Relaxed crystal structures

Ca3PtSb2 (Pnma), relaxed in r2SCAN+rVV10:
{"group": "Pnma", "cell": {"a": 12.231, "b": 4.546, "c": 11.789}, "sites": [["Ca", "4c", 0.0544, 0.25, 0.1219], ["Ca", "4c", 0.2303, 0.25, 0.7985], ["Ca", "4c", 0.3819, 0.25, 0.0488], ["Pt", "4c", 0.1225, 0.25, 0.3653], ["Sb", "4c", 0.3054, 0.25, 0.4977], ["Sb", "4c", 0.4924, 0.25, 0.8058]]}

PtSiSb (Pbca), relaxed in r2SCAN+rVV10:
{"group": "Pbca", "cell": {"a": 6.341, "b": 6.359, "c": 11.502}, "sites": [["Pt", "8c", 0.0111, 0.118, 0.1066], ["Si", "8c", 0.1451, 0.7353, 0.5741], ["Sb", "8c", 0.1164, 0.0055, 0.3272]]}

OsPtSb6 (C2/m), relaxed in r2SCAN+rVV10:
{"group": "C2/m", "cell": {"a": 13.189, "b": 9.339, "c": 9.336, "beta": 134.87}, "sites": [["Os", "4e", 0.25, 0.25, 0], ["Pt", "4f", 0.25, 0.25, 0.5], ["Sb", "4i", 0.1524, 0, 0.5008], ["Sb", "4i", 0.1683, 0, 0.8226], ["Sb", "8j", 0.004, 0.3467, 0.6636], ["Sb", "8j", 0.1528, 0.1596, 0.1492]]}

Zr3Pt3Sb4 (I-43d), relaxed in r2SCAN+rVV10:
{"group": "I-43d", "cell": {"a": 9.413}, "sites": [["Zr", "12a", 0.375, 0, 0.25], ["Pt", "12b", 0.875, 0, 0.25], ["Sb", "16c", 0.0907, 0.0907, 0.0907]]}

Ce3Pt3Sb4 (I-43d), relaxed in r2SCAN+rVV10:
{"group": "I-43d", "cell": {"a": 9.785}, "sites": [["Ce", "12a", 0.375, 0, 0.25], ["Pt", "12b", 0.875, 0, 0.25], ["Sb", "16c", 0.0845, 0.0845, 0.0845]]}
